Relaxed structures from a DFT study of Ti on Ir's site at the 1/2⟨110⟩ 60° dislocation in Ir (Fm-3m)

They can include metastable forms and reference structures, such as a clean host or a free molecule. Learned potentials proposed many of the starting structures, and made any amorphous part.

The defect in the dipole's cell (Ir629Ti), relaxed in PBEsol with the first 426 atoms held:
630
Lattice="41.2196 0 -0.6772 1.2199 26.5685 0.7014 0 0 8.1259" pbc="T T T"
Ir 24.336 1.26 -0.314
Ir 26.027 3.374 -0.24
Ir 32.51 5.323 -0.163
Ir 27.737 5.492 -0.171
Ir 22.82 5.698 -0.175
Ir 40.429 3.069 -0.131
Ir 37.247 5.254 -0.142
Ir 34.148 7.5 -0.118
Ir 38.822 7.468 -0.115
Ir 29.502 7.641 -0.119
Ir 24.94 7.872 -0.109
Ir 20.484 8.04 -0.073
Ir 35.735 9.694 -0.085
Ir 40.367 9.702 -0.11
Ir 31.114 9.81 -0.072
Ir 26.536 10.019 -0.053
Ir 16.011 7.983 0.024
Ir 21.998 10.23 -0.01
Ir 28.119 12.183 -0.007
Ir 23.564 12.403 0.025
Ir 17.475 10.246 0.074
Ir 19.005 12.484 0.07
Ir 25.146 14.57 0.064
Ir 15.953 14.682 0.139
Ir 20.551 14.695 0.09
Ir 22.118 16.889 0.12
Ir 12.946 10.178 0.213
Ir 14.444 12.432 0.158
Ir 11.351 14.57 0.23
Ir 23.715 19.074 0.159
Ir 11.497 7.925 0.259
Ir 9.859 12.287 0.304
Ir 23.893 25.694 0.313
Ir 8.376 9.992 0.387
Ir 5.27 12.09 0.448
Ir 6.76 14.384 0.36
Ir 2.274 7.549 0.544
Ir 6.922 7.704 0.468
Ir 3.773 9.811 0.503
Ir 2.463 0.949 0.604
Ir 3.997 3.19 0.607
Ir 0.762 5.301 0.563
Ir 5.506 5.436 0.586
Ir 0.671 11.952 0.553
Ir 7.292 1.122 0.678
Ir 8.803 3.365 0.669
Ir 10.305 5.602 0.677
Ir 12.145 1.304 0.775
Ir 17.028 1.386 0.948
Ir 13.699 3.519 0.879
Ir 21.9 1.357 1.022
Ir 18.641 3.585 1.041
Ir 23.597 3.489 1.104
Ir 15.245 5.711 1.092
Ir 34.88 5.274 1.2
Ir 39.614 5.263 1.228
Ir 30.131 5.398 1.186
Ir 25.317 5.599 1.183
Ir 20.22 5.746 1.175
Ir 36.484 7.469 1.239
Ir 41.159 7.496 1.235
Ir 31.819 7.558 1.235
Ir 27.206 7.746 1.238
Ir 18.258 8.008 1.315
Ir 22.705 7.995 1.259
Ir 33.421 9.737 1.276
Ir 38.051 9.682 1.26
Ir 28.818 9.905 1.289
Ir 24.265 10.141 1.319
Ir 19.733 10.259 1.379
Ir 25.842 12.299 1.363
Ir 21.284 12.469 1.398
Ir 22.851 14.649 1.43
Ir 5.482 23.209 1.39
Ir 6.988 25.452 1.382
Ir 13.752 7.978 1.495
Ir 15.216 10.219 1.49
Ir 16.726 12.467 1.462
Ir 13.652 14.636 1.533
Ir 18.251 14.704 1.465
Ir 24.428 16.827 1.468
Ir 15.171 16.891 1.512
Ir 19.802 16.921 1.481
Ir 12.038 19.034 1.535
Ir 16.707 19.131 1.51
Ir 21.382 19.122 1.511
Ir 8.789 21.141 1.481
Ir 13.537 21.285 1.504
Ir 18.272 21.353 1.531
Ir 10.291 23.387 1.456
Ir 15.081 23.522 1.514
Ir 11.82 25.629 1.454
Ir 12.154 12.372 1.579
Ir 9.054 14.484 1.645
Ir 10.546 16.768 1.584
Ir 7.398 18.868 1.626
Ir 23.007 21.306 1.554
Ir 24.653 23.467 1.613
Ir 19.867 23.557 1.579
Ir 16.652 25.742 1.564
Ir 21.483 25.749 1.647
Ir 9.222 7.81 1.74
Ir 10.664 10.097 1.656
Ir 7.565 12.187 1.735
Ir 5.95 16.577 1.71
Ir 6.079 9.893 1.807
Ir 4.466 14.286 1.794
Ir 1.602 3.119 1.934
Ir 3.131 5.362 1.928
Ir 4.603 7.618 1.871
Ir 1.461 9.747 1.895
Ir 2.972 12.011 1.86
Ir 4.875 1.031 1.997
Ir 6.399 3.274 1.99
Ir 7.892 5.521 1.958
Ir 9.719 1.218 2.072
Ir 11.224 3.461 2.081
Ir 14.583 1.353 2.225
Ir 19.468 1.397 2.347
Ir 16.165 3.555 2.34
Ir 12.782 5.647 2.277
Ir 24.336 1.26 2.395
Ir 21.138 3.581 2.435
Ir 26.027 3.374 2.469
Ir 32.51 5.323 2.546
Ir 27.737 5.492 2.538
Ir 17.706 5.741 2.507
Ir 22.82 5.698 2.534
Ir 40.429 3.069 2.577
Ir 37.247 5.254 2.567
Ir 34.148 7.5 2.59
Ir 38.822 7.468 2.594
Ir 29.502 7.641 2.589
Ir 24.94 7.872 2.6
Ir 20.484 8.04 2.636
Ir 35.735 9.694 2.624
Ir 40.367 9.702 2.598
Ir 31.114 9.81 2.636
Ir 16.011 7.983 2.732
Ir 26.536 10.019 2.656
Ir 21.998 10.23 2.698
Ir 28.119 12.183 2.702
Ir 23.564 12.403 2.733
Ir 4.559 25.355 2.693
Ir 17.475 10.246 2.783
Ir 19.005 12.484 2.778
Ir 25.146 14.57 2.772
Ir 15.953 14.682 2.848
Ir 20.551 14.695 2.799
Ir 17.486 16.921 2.847
Ir 22.118 16.889 2.828
Ir 6.395 21.055 2.807
Ir 11.166 21.22 2.848
Ir 7.888 23.301 2.78
Ir 12.688 23.464 2.837
Ir 9.407 25.544 2.772
Ir 12.946 10.178 2.922
Ir 14.444 12.432 2.867
Ir 11.351 14.57 2.938
Ir 12.857 16.839 2.896
Ir 9.711 18.96 2.923
Ir 14.371 19.093 2.871
Ir 19.045 19.142 2.863
Ir 23.715 19.074 2.867
Ir 15.905 21.333 2.87
Ir 20.639 21.343 2.898
Ir 17.475 23.554 2.904
Ir 14.233 25.7 2.857
Ir 11.497 7.925 2.968
Ir 9.859 12.287 3.013
Ir 8.244 16.68 2.993
Ir 22.258 23.529 2.953
Ir 23.893 25.694 3.022
Ir 19.07 25.762 2.969
Ir 8.376 9.992 3.096
Ir 6.76 14.384 3.069
Ir 5.106 18.754 3.079
Ir 6.922 7.704 3.177
Ir 3.773 9.811 3.212
Ir 5.27 12.09 3.156
Ir 2.463 0.949 3.312
Ir 3.997 3.19 3.316
Ir 0.762 5.301 3.272
Ir 5.506 5.436 3.295
Ir 2.274 7.549 3.253
Ir 0.671 11.952 3.262
Ir 7.292 1.122 3.386
Ir 8.803 3.365 3.377
Ir 10.305 5.602 3.386
Ir 12.145 1.304 3.484
Ir 13.699 3.519 3.587
Ir 17.028 1.386 3.657
Ir 21.9 1.357 3.731
Ir 18.641 3.585 3.749
Ir 23.597 3.489 3.813
Ir 15.245 5.711 3.801
Ir 34.88 5.274 3.908
Ir 39.614 5.263 3.937
Ir 30.131 5.398 3.894
Ir 25.317 5.599 3.892
Ir 20.22 5.746 3.883
Ir 36.484 7.469 3.947
Ir 41.159 7.496 3.944
Ir 31.819 7.558 3.943
Ir 27.206 7.746 3.947
Ir 18.258 8.008 4.023
Ir 22.705 7.995 3.968
Ir 33.421 9.737 3.985
Ir 38.051 9.682 3.968
Ir 28.818 9.905 3.998
Ir 24.265 10.141 4.028
Ir 19.733 10.259 4.088
Ir 25.842 12.299 4.071
Ir 21.284 12.469 4.106
Ir 22.851 14.649 4.139
Ir 5.482 23.209 4.098
Ir 6.988 25.452 4.091
Ir 13.752 7.978 4.203
Ir 15.216 10.219 4.199
Ir 16.726 12.467 4.17
Ir 13.652 14.636 4.241
Ir 18.251 14.704 4.174
Ir 24.428 16.827 4.177
Ir 15.171 16.891 4.221
Ir 19.802 16.921 4.19
Ir 12.038 19.034 4.244
Ir 16.707 19.132 4.218
Ir 21.382 19.122 4.219
Ir 8.789 21.141 4.19
Ir 13.537 21.285 4.213
Ir 18.272 21.353 4.239
Ir 10.291 23.387 4.164
Ir 15.081 23.522 4.222
Ir 11.82 25.629 4.163
Ir 12.154 12.372 4.288
Ir 10.546 16.768 4.292
Ir 7.398 18.868 4.335
Ir 23.007 21.306 4.263
Ir 24.653 23.467 4.322
Ir 19.867 23.557 4.287
Ir 16.652 25.742 4.273
Ir 9.222 7.81 4.449
Ir 10.664 10.097 4.365
Ir 7.565 12.187 4.444
Ir 9.054 14.484 4.353
Ir 5.95 16.577 4.419
Ir 21.483 25.749 4.355
Ir 6.079 9.893 4.516
Ir 4.466 14.286 4.503
Ir 1.602 3.119 4.642
Ir 3.131 5.362 4.637
Ir 4.603 7.618 4.579
Ir 1.461 9.747 4.604
Ir 2.972 12.011 4.569
Ir 4.875 1.031 4.705
Ir 6.399 3.274 4.699
Ir 7.892 5.521 4.667
Ir 9.719 1.218 4.78
Ir 11.224 3.461 4.79
Ir 14.583 1.353 4.933
Ir 16.165 3.555 5.048
Ir 12.782 5.647 4.985
Ir 24.336 1.26 5.103
Ir 19.468 1.397 5.056
Ir 21.138 3.581 5.144
Ir 26.027 3.374 5.178
Ir 27.737 5.492 5.246
Ir 17.706 5.741 5.216
Ir 22.82 5.698 5.243
Ir 40.429 3.069 5.286
Ir 32.51 5.323 5.254
Ir 37.247 5.254 5.275
Ir 34.148 7.5 5.299
Ir 38.822 7.468 5.302
Ir 29.502 7.641 5.298
Ir 24.94 7.872 5.308
Ir 20.484 8.04 5.344
Ir 35.735 9.694 5.333
Ir 40.367 9.702 5.307
Ir 31.114 9.81 5.345
Ir 16.011 7.983 5.441
Ir 26.536 10.019 5.365
Ir 21.998 10.23 5.407
Ir 28.119 12.183 5.411
Ir 23.564 12.403 5.442
Ir 4.559 25.355 5.402
Ir 17.475 10.246 5.492
Ir 19.005 12.484 5.487
Ir 25.146 14.57 5.481
Ir 20.551 14.695 5.508
Ir 22.118 16.889 5.537
Ir 6.395 21.055 5.516
Ir 7.888 23.301 5.489
Ir 12.688 23.464 5.546
Ir 9.407 25.544 5.481
Ir 12.946 10.178 5.63
Ir 14.444 12.432 5.576
Ir 11.351 14.57 5.647
Ir 15.953 14.682 5.556
Ir 12.857 16.839 5.605
Ir 17.486 16.921 5.556
Ir 9.711 18.96 5.631
Ir 14.371 19.093 5.58
Ir 19.045 19.142 5.572
Ir 23.715 19.074 5.576
Ir 11.166 21.22 5.557
Ir 15.905 21.333 5.579
Ir 20.639 21.343 5.607
Ir 17.475 23.554 5.613
Ir 14.233 25.7 5.565
Ir 11.497 7.925 5.676
Ir 9.859 12.287 5.722
Ir 8.244 16.68 5.702
Ir 22.258 23.529 5.662
Ir 23.893 25.694 5.73
Ir 19.07 25.762 5.678
Ir 8.376 9.992 5.804
Ir 6.76 14.384 5.778
Ir 5.106 18.754 5.788
Ir 6.922 7.704 5.885
Ir 3.773 9.811 5.921
Ir 5.27 12.09 5.865
Ir 2.463 0.949 6.021
Ir 3.997 3.19 6.024
Ir 0.762 5.301 5.981
Ir 5.506 5.436 6.003
Ir 2.274 7.549 5.961
Ir 0.671 11.952 5.971
Ir 7.292 1.122 6.095
Ir 8.803 3.365 6.086
Ir 10.305 5.602 6.094
Ir 12.145 1.304 6.192
Ir 13.699 3.519 6.296
Ir 17.028 1.386 6.366
Ir 21.9 1.357 6.439
Ir 23.597 3.489 6.521
Ir 18.641 3.585 6.458
Ir 15.245 5.711 6.509
Ir 34.88 5.274 6.617
Ir 39.614 5.263 6.645
Ir 30.131 5.398 6.603
Ir 25.317 5.599 6.6
Ir 20.22 5.746 6.592
Ir 36.484 7.469 6.656
Ir 41.159 7.496 6.652
Ir 31.819 7.558 6.652
Ir 27.206 7.746 6.655
Ir 18.258 8.008 6.732
Ir 22.705 7.995 6.677
Ir 33.421 9.737 6.694
Ir 38.051 9.682 6.677
Ir 28.818 9.905 6.707
Ir 24.265 10.141 6.737
Ir 19.733 10.259 6.796
Ir 25.842 12.299 6.78
Ir 21.284 12.469 6.815
Ir 22.851 14.649 6.848
Ir 5.482 23.209 6.807
Ir 6.988 25.452 6.799
Ir 13.752 7.978 6.912
Ir 15.216 10.219 6.908
Ir 16.726 12.467 6.879
Ir 18.251 14.704 6.882
Ir 24.428 16.827 6.886
Ir 15.171 16.891 6.929
Ir 19.802 16.921 6.899
Ir 16.707 19.132 6.927
Ir 21.382 19.122 6.928
Ir 8.789 21.141 6.899
Ir 13.537 21.285 6.922
Ir 18.272 21.353 6.948
Ir 10.291 23.387 6.873
Ir 15.081 23.522 6.931
Ir 11.82 25.629 6.871
Ir 12.154 12.372 6.997
Ir 13.652 14.636 6.95
Ir 10.546 16.768 7.001
Ir 7.398 18.868 7.043
Ir 12.038 19.034 6.952
Ir 23.007 21.306 6.971
Ir 24.653 23.467 7.03
Ir 19.867 23.557 6.996
Ir 16.652 25.742 6.982
Ir 10.664 10.097 7.074
Ir 9.054 14.484 7.062
Ir 5.95 16.577 7.128
Ir 21.483 25.749 7.064
Ir 9.222 7.81 7.158
Ir 6.079 9.893 7.224
Ir 7.565 12.187 7.153
Ir 4.466 14.286 7.211
Ir 3.131 5.362 7.346
Ir 4.603 7.618 7.288
Ir 1.461 9.747 7.313
Ir 2.972 12.011 7.277
Ir 4.875 1.031 7.414
Ir 1.602 3.119 7.351
Ir 6.399 3.274 7.407
Ir 7.892 5.521 7.376
Ir 9.719 1.218 7.489
Ir 11.224 3.461 7.498
Ir 14.583 1.353 7.642
Ir 12.782 5.647 7.694
Ir 19.468 1.397 7.765
Ir 16.165 3.555 7.757
Ir 21.138 3.581 7.852
Ir 17.706 5.741 7.925
Ir 4.559 25.355 8.11
Ir 6.395 21.055 8.225
Ir 7.888 23.301 8.198
Ir 9.407 25.544 8.19
Ir 12.857 16.839 8.313
Ir 17.486 16.921 8.265
Ir 9.711 18.96 8.34
Ir 14.371 19.093 8.289
Ir 19.045 19.142 8.28
Ir 11.166 21.22 8.266
Ir 15.905 21.333 8.287
Ir 20.639 21.343 8.316
Ir 12.688 23.464 8.254
Ir 17.475 23.554 8.321
Ir 14.233 25.7 8.274
Ir 8.244 16.68 8.411
Ir 22.258 23.529 8.371
Ir 19.07 25.762 8.387
Ir 5.106 18.754 8.497
Ir 34.022 0.868 -0.26
Ir 29.193 1.038 -0.291
Ir 38.848 0.853 -0.188
Ir 35.644 3.057 -0.192
Ir 30.856 3.169 -0.223
Ir 37.292 11.901 -0.064
Ir 38.823 14.135 -0.055
Ir 40.335 16.381 -0.077
Ir 41.8 18.627 -0.058
Ir 32.692 11.983 -0.032
Ir 34.264 14.157 0.003
Ir 29.708 14.35 0.036
Ir 35.821 16.36 0.027
Ir 31.285 16.509 0.08
Ir 26.728 16.741 0.108
Ir 37.285 18.642 0.101
Ir 32.876 18.664 0.142
Ir 28.342 18.903 0.157
Ti 35.226 20.817 0.211
Ir 30.188 21.05 0.212
Ir 25.381 21.24 0.207
Ir 40.24 20.883 0.275
Ir 36.813 22.992 0.332
Ir 31.921 23.151 0.284
Ir 27.056 23.379 0.269
Ir 28.733 25.497 0.339
Ir 3.663 16.477 0.444
Ir 38.497 25.234 0.437
Ir 33.604 25.272 0.369
Ir 2.171 14.21 0.515
Ir 41.781 23.071 0.475
Ir 36.43 0.846 1.123
Ir 31.611 0.941 1.075
Ir 26.766 1.15 1.052
Ir 33.253 3.097 1.144
Ir 28.449 3.264 1.123
Ir 38.035 3.049 1.188
Ir 34.991 11.923 1.308
Ir 39.59 11.915 1.265
Ir 30.399 12.071 1.334
Ir 36.546 14.122 1.33
Ir 41.102 14.162 1.254
Ir 38.075 16.366 1.334
Ir 3.972 20.987 1.338
Ir 2.131 25.28 1.273
Ir 31.983 14.234 1.374
Ir 27.43 14.466 1.406
Ir 33.553 16.395 1.41
Ir 39.539 18.623 1.398
Ir 29.014 16.632 1.451
Ir 35.073 18.554 1.491
Ir 30.621 18.788 1.506
Ir 26.037 19 1.513
Ir 32.638 20.938 1.573
Ir 37.787 20.869 1.595
Ir 27.768 21.152 1.562
Ir 29.477 23.273 1.629
Ir 34.353 23.025 1.655
Ir 39.321 23.038 1.745
Ir 36.028 25.212 1.745
Ir 31.168 25.381 1.705
Ir 26.309 25.605 1.682
Ir 2.837 18.654 1.85
Ir 0.052 0.89 1.907
Ir 1.384 16.41 1.883
Ir 40.915 25.242 1.854
Ir 34.023 0.873 2.447
Ir 29.189 1.041 2.416
Ir 1.495 20.938 2.437
Ir 38.85 0.855 2.522
Ir 35.644 3.058 2.517
Ir 30.858 3.164 2.488
Ir 37.292 11.902 2.645
Ir 40.337 16.382 2.632
Ir 41.803 18.624 2.647
Ir 32.691 11.98 2.676
Ir 38.823 14.136 2.653
Ir 34.263 14.151 2.71
Ir 29.708 14.351 2.744
Ir 35.826 16.323 2.739
Ir 3.051 23.12 2.665
Ir 31.287 16.51 2.789
Ir 26.727 16.74 2.816
Ir 32.859 18.646 2.848
Ir 37.295 18.594 2.801
Ir 28.339 18.901 2.864
Ir 35.266 20.853 2.873
Ir 30.147 21.048 2.928
Ir 25.382 21.241 2.916
Ir 40.282 20.886 2.995
Ir 36.831 23.008 3.038
Ir 31.907 23.15 2.996
Ir 27.056 23.381 2.977
Ir 28.733 25.498 3.046
Ir 38.467 25.212 3.139
Ir 33.59 25.289 3.089
Ir 2.171 14.211 3.224
Ir 3.663 16.477 3.153
Ir 41.798 23.08 3.185
Ir 36.431 0.844 3.831
Ir 31.613 0.933 3.786
Ir 26.766 1.15 3.761
Ir 28.447 3.264 3.831
Ir 38.034 3.049 3.897
Ir 33.252 3.097 3.853
Ir 34.991 11.922 4.017
Ir 39.59 11.917 3.974
Ir 30.4 12.072 4.043
Ir 36.546 14.124 4.042
Ir 41.103 14.161 3.962
Ir 38.083 16.364 4.044
Ir 3.968 20.986 4.047
Ir 2.136 25.283 3.981
Ir 31.984 14.236 4.083
Ir 27.43 14.466 4.114
Ir 33.555 16.399 4.12
Ir 39.545 18.624 4.106
Ir 29.013 16.631 4.16
Ir 35.079 18.575 4.188
Ir 30.617 18.789 4.216
Ir 26.035 18.999 4.222
Ir 32.63 20.93 4.278
Ir 37.793 20.862 4.292
Ir 27.764 21.152 4.273
Ir 29.469 23.277 4.34
Ir 34.346 23.029 4.368
Ir 31.158 25.383 4.413
Ir 26.31 25.605 4.391
Ir 39.326 23.041 4.455
Ir 36.027 25.213 4.453
Ir 0.051 0.889 4.614
Ir 1.384 16.409 4.592
Ir 2.838 18.652 4.559
Ir 40.915 25.243 4.56
Ir 29.19 1.04 5.128
Ir 1.489 20.937 5.146
Ir 34.023 0.872 5.159
Ir 38.851 0.856 5.229
Ir 35.644 3.057 5.226
Ir 30.856 3.166 5.193
Ir 40.338 16.38 5.342
Ir 37.292 11.902 5.352
Ir 32.692 11.981 5.384
Ir 38.823 14.136 5.364
Ir 34.262 14.152 5.421
Ir 35.826 16.333 5.432
Ir 41.804 18.62 5.358
Ir 3.049 23.12 5.373
Ir 29.708 14.351 5.453
Ir 31.286 16.509 5.499
Ir 26.727 16.74 5.525
Ir 37.295 18.598 5.515
Ir 32.858 18.646 5.56
Ir 28.339 18.902 5.576
Ir 30.146 21.047 5.62
Ir 25.382 21.24 5.623
Ir 35.265 20.866 5.683
Ir 40.28 20.883 5.689
Ir 31.904 23.149 5.7
Ir 27.055 23.381 5.687
Ir 36.832 23.016 5.761
Ir 33.587 25.288 5.779
Ir 28.734 25.497 5.757
Ir 2.171 14.211 5.933
Ir 3.663 16.476 5.862
Ir 41.793 23.08 5.894
Ir 38.467 25.215 5.85
Ir 36.43 0.845 6.539
Ir 31.611 0.94 6.496
Ir 26.766 1.15 6.47
Ir 28.449 3.264 6.54
Ir 38.035 3.049 6.606
Ir 33.253 3.096 6.562
Ir 34.991 11.923 6.726
Ir 39.589 11.914 6.683
Ir 41.102 14.162 6.671
Ir 2.136 25.283 6.69
Ir 30.4 12.071 6.75
Ir 36.545 14.121 6.752
Ir 31.982 14.235 6.793
Ir 27.43 14.466 6.823
Ir 33.553 16.394 6.83
Ir 38.077 16.365 6.754
Ir 39.539 18.631 6.818
Ir 3.969 20.987 6.754
Ir 29.014 16.633 6.868
Ir 35.074 18.545 6.87
Ir 30.622 18.791 6.926
Ir 26.036 19 6.931
Ir 32.633 20.94 6.982
Ir 37.786 20.874 6.993
Ir 27.767 21.152 6.984
Ir 29.474 23.272 7.05
Ir 34.368 23.022 7.093
Ir 31.166 25.38 7.122
Ir 26.31 25.604 7.1
Ir 39.32 23.044 7.164
Ir 36.03 25.213 7.164
Ir 0.053 0.89 7.323
Ir 1.384 16.41 7.303
Ir 2.837 18.654 7.268
Ir 40.918 25.243 7.268
Ir 1.489 20.938 7.853
Ir 3.046 23.118 8.082
